Relaxed structures: P4/mmm MnAl(201) on Fm-3m Na2Se(110)

3 cells of MnAl(201) on 2 of Na2Se(110), with [010] along [1-1-2]; the film is strained by +2.7% and −1.5% in the plane and −0.7% along its normal. The learned potential PET-MAD placed the film on the substrate, for up to three pairs of terminations. DFT then relaxed up to 6 Å on each side of the interface, with the rest of the substrate held and the rest of the film rigid, and the same atoms of each slab alone.

The interface (27 Al, 27 Mn, 32 Na and 16 Se atoms), relaxed in r2SCAN+rVV10:
102
Lattice="4.7628 6.7356 0 -4.7628 6.7356 0 0 0 43.2" pbc="T T F"
Na 0.004 1.824 6.851
Se -2.377 3.365 6.858
Na 0.005 4.904 6.858
Na 0.004 8.56 6.851
Se -2.377 10.101 6.858
Na 0.005 11.64 6.858
Se -0.001 0.001 9.098
Se -0.001 6.736 9.098
Na -2.384 5.037 9.183
Na 2.379 5.037 9.183
Na -2.382 8.433 9.187
Na 2.381 8.433 9.187
Na 0 1.684 11.548
Se -2.381 3.368 11.548
Se 2.381 3.368 11.548
Na 0 5.052 11.548
Na 0 8.419 11.548
Na 0 11.787 11.548
Se 0 0 13.93
Na -2.381 5.052 13.93
Na 2.381 5.052 13.93
Se 0 6.736 13.93
Na -2.381 8.419 13.93
Na 2.381 8.419 13.93
Na 0 1.684 16.311
Se -2.381 3.368 16.311
Se 2.381 3.368 16.311
Na 0 5.052 16.311
Na 0 8.419 16.311
Na 0 11.787 16.311
Se 0 0 18.692
Na -2.381 5.052 18.692
Na 2.381 5.052 18.692
Se 0 6.736 18.692
Na -2.381 8.419 18.692
Na 2.381 8.419 18.692
Na -0.035 1.617 21.028
Se 2.293 3.494 21.01
Na -0.143 5.154 21.083
Na -0.025 8.487 21.109
Na 0.135 11.641 21.082
Se 2.465 9.972 21.199
Na -2.685 8.568 23.182
Na 2.405 5.266 23.442
Se -4.291 6.205 23.546
Se -0.322 6.99 23.514
Na -1.112 4.276 24.024
Na 2.045 8.476 23.985
Mn -2.421 6.621 25.448
Mn 0.683 11.13 25.429
Mn -0.821 8.768 25.479
Al 4.376 6.823 25.981
Al 1.297 2.3 26.087
Al 2.902 4.452 26.177
Mn -1.256 2.395 26.78
Mn 0.317 4.659 26.787
Mn 1.909 6.88 26.775
Al -2.262 4.787 27.355
Al 0.916 9.302 27.363
Al -0.694 7.024 27.468
Mn -3.31 7.189 27.989
Mn -0.085 11.693 28.037
Mn -1.662 9.401 28.084
Al 0.523 2.828 28.713
Al 2.106 5.067 28.729
Al 3.676 7.328 28.717
Mn -2.076 2.985 29.341
Mn -0.474 5.204 29.376
Mn 1.085 7.474 29.363
Al -3.071 5.373 29.973
Al -1.501 7.608 30
Al 0.099 9.866 29.987
Mn 0.686 1.023 30.635
Mn 2.269 3.275 30.646
Mn 3.866 5.52 30.641
Al -0.291 3.409 31.296
Al 1.297 5.654 31.296
Al 2.884 7.9 31.296
Mn -1.3 5.807 31.94
Mn 0.287 8.052 31.94
Mn 1.875 10.297 31.94
Al -3.897 5.959 32.584
Al -2.309 8.204 32.584
Al -0.722 10.45 32.584
Mn -0.144 1.621 33.228
Mn 1.444 3.866 33.228
Mn 3.032 6.112 33.228
Al -1.153 4.019 33.872
Al 0.435 6.264 33.872
Al 2.022 8.509 33.872
Mn -2.162 6.416 34.517
Mn -0.575 8.662 34.517
Mn 1.013 10.907 34.517
Al -3.172 8.814 35.161
Al -1.584 11.059 35.161
Al 0.004 13.304 35.161
Mn -1.006 2.231 35.805
Mn 0.582 4.476 35.805
Mn 2.17 6.721 35.805
Al -2.015 4.628 36.449
Al -0.427 6.874 36.449
Al 1.16 9.119 36.449

The strained slab of P4/mmm MnAl(201) alone (27 Al and 27 Mn atoms), relaxed in r2SCAN+rVV10:
54
Lattice="4.7628 6.7356 0 -4.7628 6.7356 0 0 0 24" pbc="T T F"
Mn -2.494 6.652 6.518
Mn -0.906 8.897 6.518
Mn 0.682 11.143 6.518
Al 1.246 2.323 7.073
Al 2.834 4.568 7.073
Al 4.421 6.813 7.073
Mn -1.375 2.492 7.657
Mn 0.213 4.737 7.657
Mn 1.8 6.982 7.657
Al -2.351 4.867 8.459
Al -0.763 7.112 8.459
Al 0.824 9.357 8.459
Mn -3.347 7.254 9.134
Mn -1.76 9.499 9.134
Mn -0.172 11.745 9.134
Al 0.416 2.913 9.695
Al 2.004 5.158 9.695
Al 3.591 7.403 9.695
Mn -0.571 5.293 10.373
Mn 1.016 7.538 10.373
Mn 2.604 9.783 10.373
Al -3.148 5.434 11.042
Al -1.561 7.68 11.042
Al 0.027 9.925 11.042
Mn 0.587 1.112 11.659
Mn 2.175 3.358 11.659
Mn 3.762 5.603 11.659
Al -0.38 3.486 12.322
Al 1.208 5.731 12.322
Al 2.795 7.977 12.322
Mn -1.389 5.884 12.966
Mn 0.198 8.129 12.966
Mn 1.786 10.374 12.966
Al -3.986 6.036 13.61
Al -2.399 8.281 13.61
Al -0.811 10.526 13.61
Mn -0.233 1.698 14.254
Mn 1.355 3.943 14.254
Mn 2.942 6.189 14.254
Al -1.242 4.096 14.898
Al 0.346 6.341 14.898
Al 1.933 8.586 14.898
Mn -2.251 6.493 15.543
Mn -0.664 8.739 15.543
Mn 0.924 10.984 15.543
Al 1.502 2.155 16.186
Al 3.09 4.401 16.186
Al 4.677 6.646 16.186
Mn -1.095 2.308 16.831
Mn 0.493 4.553 16.831
Mn 2.08 6.798 16.831
Al -2.104 4.705 17.475
Al -0.516 6.95 17.475
Al 1.071 9.196 17.475

The interface (27 Al, 27 Mn, 32 Na and 16 Se atoms), relaxed in r2SCAN+rVV10:
102
Lattice="4.7628 6.7356 0 -4.7628 6.7356 0 0 0 43.2" pbc="T T F"
Na 0.004 1.824 6.865
Se -2.377 3.365 6.872
Na 0.005 4.904 6.872
Na 0.004 8.56 6.865
Se -2.377 10.101 6.872
Na 0.005 11.64 6.872
Se -0.001 0.001 9.111
Se -0.001 6.736 9.111
Na -2.384 5.037 9.197
Na 2.379 5.037 9.197
Na -2.382 8.433 9.2
Na 2.381 8.433 9.2
Na 0 1.684 11.562
Se -2.381 3.368 11.562
Se 2.381 3.368 11.562
Na 0 5.052 11.562
Na 0 8.419 11.562
Na 0 11.787 11.562
Se 0 0 13.943
Na -2.381 5.052 13.943
Na 2.381 5.052 13.943
Se 0 6.736 13.943
Na -2.381 8.419 13.943
Na 2.381 8.419 13.943
Na 0 1.684 16.325
Se -2.381 3.368 16.325
Se 2.381 3.368 16.325
Na 0 5.052 16.325
Na 0 8.419 16.325
Na 0 11.787 16.325
Se 0 0 18.706
Na -2.381 5.052 18.706
Na 2.381 5.052 18.706
Se 0 6.736 18.706
Na -2.381 8.419 18.706
Na 2.381 8.419 18.706
Na -0.076 5.019 20.942
Na -0.048 1.683 21.021
Na -0.063 8.481 20.991
Se 2.358 3.477 21.11
Se 2.386 10.025 21.129
Na 0.225 11.841 21.574
Se -0.338 6.538 23.287
Na -2.446 8.439 23.258
Na 1.894 8.23 23.492
Na 2.365 5.084 23.634
Se -0.237 0.517 23.741
Na -0.777 3.59 23.832
Al -0.573 7.821 25.526
Al -2.248 5.655 25.62
Al 0.842 10.186 25.556
Mn -0.164 12.592 25.973
Mn -3.317 8.067 26.1
Mn -1.726 10.281 26.176
Al 0.453 3.767 26.72
Al 1.998 5.976 26.739
Al 3.563 8.264 26.797
Mn -2.091 3.855 27.416
Mn 1.067 8.35 27.439
Mn -0.534 6.105 27.471
Al -3.112 6.242 28.113
Al -1.502 8.478 28.115
Al 0.079 10.751 28.077
Mn 0.642 1.918 28.715
Mn 2.233 4.152 28.747
Mn 3.809 6.417 28.692
Al -0.344 4.303 29.375
Al 1.24 6.554 29.372
Al 2.818 8.798 29.389
Mn -2.931 4.446 30.037
Mn -1.34 6.692 30.046
Mn 0.245 8.946 30.05
Al -3.925 6.837 30.663
Al -2.336 9.08 30.672
Al -0.751 11.337 30.664
Mn -0.145 2.489 31.326
Mn 1.442 4.735 31.326
Mn 3.03 6.98 31.326
Al -1.155 4.887 31.97
Al 0.433 7.132 31.97
Al 2.021 9.377 31.97
Mn -2.164 7.285 32.614
Mn -0.576 9.53 32.614
Mn 1.011 11.775 32.614
Al 0.002 0.701 33.259
Al 1.59 2.947 33.259
Al 3.177 5.192 33.259
Mn -1.007 3.099 33.903
Mn 0.58 5.344 33.903
Mn 2.168 7.589 33.903
Al -2.017 5.497 34.547
Al -0.429 7.742 34.547
Al 1.159 9.987 34.547
Mn -3.026 7.894 35.191
Mn -1.438 10.139 35.191
Mn 0.149 12.384 35.191
Al -0.86 1.311 35.835
Al 0.728 3.556 35.835
Al 2.315 5.801 35.835
Mn -1.869 3.708 36.479
Mn -0.282 5.954 36.479
Mn 1.306 8.199 36.479

The strained slab of P4/mmm MnAl(201) alone (27 Al and 27 Mn atoms), relaxed in r2SCAN+rVV10:
54
Lattice="4.7628 6.7356 0 -4.7628 6.7356 0 0 0 24" pbc="T T F"
Al -2.411 5.767 6.547
Al -0.823 8.012 6.547
Al 0.765 10.257 6.547
Mn -3.423 8.169 7.12
Mn -1.836 10.414 7.12
Mn -0.248 12.659 7.12
Al 0.252 3.886 7.694
Al 1.839 6.131 7.694
Al 3.427 8.377 7.694
Mn -2.258 3.977 8.419
Mn -0.671 6.222 8.419
Mn 0.917 8.467 8.419
Al -3.236 6.357 9.099
Al -1.649 8.603 9.099
Al -0.061 10.848 9.099
Mn 0.491 2.036 9.721
Mn 2.079 4.282 9.721
Mn 3.666 6.527 9.721
Al -0.504 4.428 10.364
Al 1.084 6.673 10.364
Al 2.672 8.918 10.364
Mn -3.078 4.566 11.046
Mn -1.491 6.811 11.046
Mn 0.097 9.056 11.046
Al -4.074 6.956 11.665
Al -2.486 9.201 11.665
Al -0.898 11.447 11.665
Mn -0.296 2.607 12.322
Mn 1.292 4.852 12.322
Mn 2.879 7.097 12.322
Al -1.305 5.005 12.966
Al 0.283 7.25 12.966
Al 1.87 9.495 12.966
Mn -2.314 7.402 13.61
Mn -0.727 9.647 13.61
Mn 0.861 11.893 13.61
Al -0.148 0.819 14.254
Al 1.439 3.064 14.254
Al 3.027 5.309 14.254
Mn -1.158 3.216 14.898
Mn 0.43 5.462 14.898
Mn 2.017 7.707 14.898
Al -2.167 5.614 15.543
Al -0.58 7.859 15.543
Al 1.008 10.104 15.543
Mn -3.176 8.012 16.186
Mn -1.589 10.257 16.186
Mn -0.001 12.502 16.186
Al -1.01 1.428 16.831
Al 0.577 3.674 16.831
Al 2.165 5.919 16.831
Mn -2.02 3.826 17.475
Mn -0.432 6.071 17.475
Mn 1.155 8.316 17.475
